Relaxed structures: F-43m InSb(110) on R-3m KNdTe2(10-14)

3 cells of InSb(110) on 2 of KNdTe2(10-14), with [1-10] along [1-210]; the film is strained by −0.4% and −1.0% in the plane and +0.6% along its normal. The learned potential PET-MAD placed the film on the substrate, for up to three pairs of terminations. DFT then relaxed up to 6 Å on each side of the interface, with the rest of the substrate held and the rest of the film rigid, and the same atoms of each slab alone.

The interface (30 In, 14 K, 14 Nd, 30 Sb and 28 Te atoms), relaxed in r2SCAN+rVV10:
116
Lattice="4.5956 0 0 0 19.3924 0 0 0 60.48" pbc="T T F"
Te 2.303 8.787 7.935
Te 2.303 18.484 7.935
K 0.006 6.153 8.104
K 0.006 15.849 8.104
Nd 0.003 1.187 8.345
Te 2.299 3.461 8.261
Nd 0.003 10.884 8.345
Te 2.299 13.158 8.261
Te 4.595 1.319 11.476
Nd 2.298 3.588 11.497
K 2.298 8.402 11.487
Te 4.595 11.015 11.476
Nd 2.298 13.284 11.497
K 2.298 18.098 11.487
Te 4.591 5.808 11.629
Te 4.591 15.504 11.629
Te 2.298 3.623 14.753
Te 2.298 13.319 14.753
K 0 0.984 14.894
Nd 0 5.832 14.894
K 0 10.68 14.894
Nd 0 15.528 14.894
Te 2.298 8.041 15.035
Te 2.298 17.737 15.035
Te 0 5.801 18.084
Te 0 15.497 18.084
K 2.298 3.162 18.225
Nd 2.298 8.01 18.225
K 2.298 12.858 18.225
Nd 2.298 17.706 18.225
Te 0 0.523 18.366
Te 0 10.219 18.366
Te 2.298 7.979 21.415
Te 2.298 17.675 21.415
Nd 0 0.492 21.556
K 0 5.34 21.556
Nd 0 10.188 21.556
K 0 15.036 21.556
Te 2.298 2.701 21.696
Te 2.298 12.397 21.696
Te 4.594 0.503 24.727
Te 4.594 10.204 24.759
Nd 2.296 2.691 24.854
K 2.296 7.507 24.942
K 2.296 17.314 24.851
Nd 2.296 12.423 24.955
Te 4.594 14.609 25.044
Te 4.594 4.94 25.051
Te 2.294 2.564 27.937
K 4.59 9.573 28.044
Nd 4.592 4.683 28.216
Nd 4.592 14.812 28.206
Te 2.294 16.996 28.237
Te 2.294 12.533 28.315
K 4.592 0.153 28.431
Te 2.294 6.816 28.897
Sb 4.591 3.511 31.198
Sb 4.591 9.835 31.25
Sb 4.59 16.061 31.289
In 2.293 5.185 31.418
In 2.293 11.368 31.579
In 2.292 17.587 31.62
Sb 2.292 0.312 33.556
In 4.59 2.008 33.596
Sb 2.292 6.845 33.694
In 4.59 8.464 33.678
Sb 2.292 13.236 33.683
In 4.59 14.814 33.775
Sb 4.59 3.571 35.99
In 2.293 5.198 35.989
Sb 4.59 10.035 35.99
In 2.293 11.663 35.989
Sb 4.59 16.499 35.99
In 2.293 18.127 35.989
Sb 2.292 0.339 38.312
In 4.591 1.966 38.312
Sb 2.292 6.803 38.312
In 4.591 8.431 38.312
Sb 2.292 13.267 38.312
In 4.591 14.895 38.312
Sb 4.59 3.571 40.634
In 2.293 5.198 40.634
Sb 4.59 10.035 40.634
In 2.293 11.663 40.634
Sb 4.59 16.499 40.634
In 2.293 18.127 40.634
Sb 2.292 0.339 42.956
In 4.591 1.966 42.956
Sb 2.292 6.803 42.956
In 4.591 8.431 42.956
Sb 2.292 13.267 42.956
In 4.591 14.895 42.956
Sb 4.59 3.571 45.279
In 2.293 5.198 45.278
Sb 4.59 10.035 45.279
In 2.293 11.663 45.278
Sb 4.59 16.499 45.279
In 2.293 18.127 45.278
Sb 2.292 0.339 47.601
In 4.591 1.966 47.6
Sb 2.292 6.803 47.601
In 4.591 8.431 47.6
Sb 2.292 13.267 47.601
In 4.591 14.895 47.6
Sb 4.594 3.618 49.886
Sb 4.594 10.082 49.886
Sb 4.594 16.547 49.886
In 2.298 5.257 49.986
In 2.298 11.721 49.986
In 2.298 18.185 49.986
In 4.586 1.49 51.684
In 4.586 7.954 51.684
In 4.586 14.418 51.684
Sb 2.289 0.124 52.509
Sb 2.289 6.588 52.509
Sb 2.289 13.052 52.509

The strained slab of F-43m InSb(110) alone (30 In and 30 Sb atoms), relaxed in r2SCAN+rVV10:
60
Lattice="4.5956 0 0 0 19.3924 0 0 0 34.56" pbc="T T F"
Sb 4.581 3.336 6.547
Sb 4.58 9.8 6.547
Sb 4.581 16.264 6.547
In 2.283 4.712 7.379
In 2.282 11.177 7.378
In 2.283 17.641 7.379
In 4.583 2.023 9.072
In 4.584 8.488 9.072
In 4.583 14.952 9.072
Sb 2.286 0.377 9.19
Sb 2.286 6.841 9.189
Sb 2.286 13.305 9.189
Sb 4.583 3.557 11.474
In 2.286 5.184 11.473
Sb 4.583 10.021 11.474
In 2.286 11.648 11.473
Sb 4.583 16.485 11.474
In 2.286 18.113 11.473
Sb 2.285 0.325 13.796
In 4.584 1.952 13.796
Sb 2.285 6.789 13.796
In 4.584 8.416 13.796
Sb 2.285 13.253 13.796
In 4.584 14.88 13.796
Sb 4.583 3.557 16.118
In 2.286 5.184 16.118
Sb 4.583 10.021 16.118
In 2.286 11.648 16.118
Sb 4.583 16.485 16.118
In 2.286 18.113 16.118
Sb 2.285 0.325 18.441
In 4.584 1.952 18.44
Sb 2.285 6.789 18.441
In 4.584 8.416 18.44
Sb 2.285 13.253 18.441
In 4.584 14.88 18.44
Sb 4.583 3.557 20.763
In 2.286 5.184 20.762
Sb 4.583 10.021 20.763
In 2.286 11.648 20.762
Sb 4.583 16.485 20.763
In 2.286 18.113 20.762
Sb 2.285 0.325 23.085
In 4.584 1.952 23.085
Sb 2.285 6.789 23.085
In 4.584 8.416 23.085
Sb 2.285 13.253 23.085
In 4.584 14.88 23.085
Sb 4.587 3.604 25.37
Sb 4.587 10.068 25.37
Sb 4.587 16.532 25.37
In 2.291 5.242 25.47
In 2.291 11.707 25.47
In 2.291 18.171 25.47
In 4.579 1.476 27.168
In 4.579 7.94 27.168
In 4.579 14.404 27.168
Sb 2.282 0.11 27.993
Sb 2.282 6.574 27.993
Sb 2.282 13.038 27.993
